Relaxed structures from a DFT study of a free-standing 1.31 nm thick (100) film of CoSi (P213); 24 atomic layers, both faces Co/Si-terminated and cut 0.87 Å above the next Co/Si layer

They can include metastable forms, forms that only their symmetry keeps from distorting, and reference structures, such as a clean host or a free molecule. Many lattices were held, and may come from another functional.

A film (12 Co and 12 Si atoms), relaxed in PBEsol:
24
Lattice="4.3833 0 0 0 4.3833 0 0 0 26.9" pbc="T T F"
Si 0.711 1.577 7.61
Co 1.511 3.756 7.645
Si 3.696 3.703 8.241
Co 2.864 1.544 8.432
Co 0.628 0.641 9.729
Si 1.506 2.871 9.747
Si 2.873 0.668 10.552
Co 3.75 2.818 10.608
Si 0.685 1.499 11.947
Co 1.551 3.734 11.9
Co 2.827 1.551 12.806
Si 3.698 3.694 12.756
Co 0.635 0.641 14.094
Si 1.506 2.881 14.144
Si 2.876 0.693 14.953
Co 3.743 2.841 15
Si 0.681 1.524 16.348
Co 1.558 3.757 16.292
Co 2.82 1.55 17.171
Si 3.698 3.704 17.153
Co 0.673 0.648 18.468
Si 1.504 2.872 18.659
Si 2.902 0.615 19.29
Co 3.703 2.819 19.255

A film (12 Co and 12 Si atoms), relaxed in r2SCAN:
24
Lattice="4.3833 0 0 0 4.3833 0 0 0 26.9" pbc="T T F"
Si 0.708 1.61 7.619
Co 1.512 3.79 7.648
Si 3.697 3.73 8.244
Co 2.864 1.573 8.442
Co 0.631 0.664 9.731
Si 1.507 2.893 9.749
Si 2.874 0.684 10.559
Co 3.751 2.835 10.61
Si 0.682 1.511 11.949
Co 1.55 3.746 11.902
Co 2.826 1.554 12.808
Si 3.696 3.699 12.76
Co 0.635 0.637 14.092
Si 1.504 2.876 14.14
Si 2.874 0.681 14.951
Co 3.742 2.829 14.998
Si 0.682 1.508 16.341
Co 1.56 3.74 16.29
Co 2.823 1.528 17.169
Si 3.698 3.682 17.151
Co 0.672 0.619 18.458
Si 1.506 2.845 18.656
Si 2.9 0.581 19.281
Co 3.704 2.785 19.252

A film (12 Co and 12 Si atoms), relaxed in r2SCAN:
24
Lattice="4.3833 0 0 0 4.3833 0 0 0 26.9" pbc="T T F"
Si 0.7 1.606 7.587
Co 1.531 3.806 7.611
Si 3.719 3.735 8.197
Co 2.856 1.587 8.459
Co 0.621 0.651 9.726
Si 1.505 2.887 9.743
Si 2.87 0.677 10.555
Co 3.762 2.821 10.617
Co 1.546 3.744 11.893
Si 0.679 1.505 11.956
Co 2.821 1.555 12.807
Si 3.691 3.699 12.761
Co 0.63 0.637 14.093
Si 1.499 2.876 14.138
Si 2.871 0.686 14.944
Co 3.737 2.831 15.007
Si 0.678 1.514 16.345
Co 1.571 3.754 16.282
Co 2.813 1.54 17.174
Si 3.696 3.688 17.157
Co 0.664 0.604 18.441
Si 1.527 2.84 18.703
Si 2.892 0.586 19.312
Co 3.723 2.769 19.289
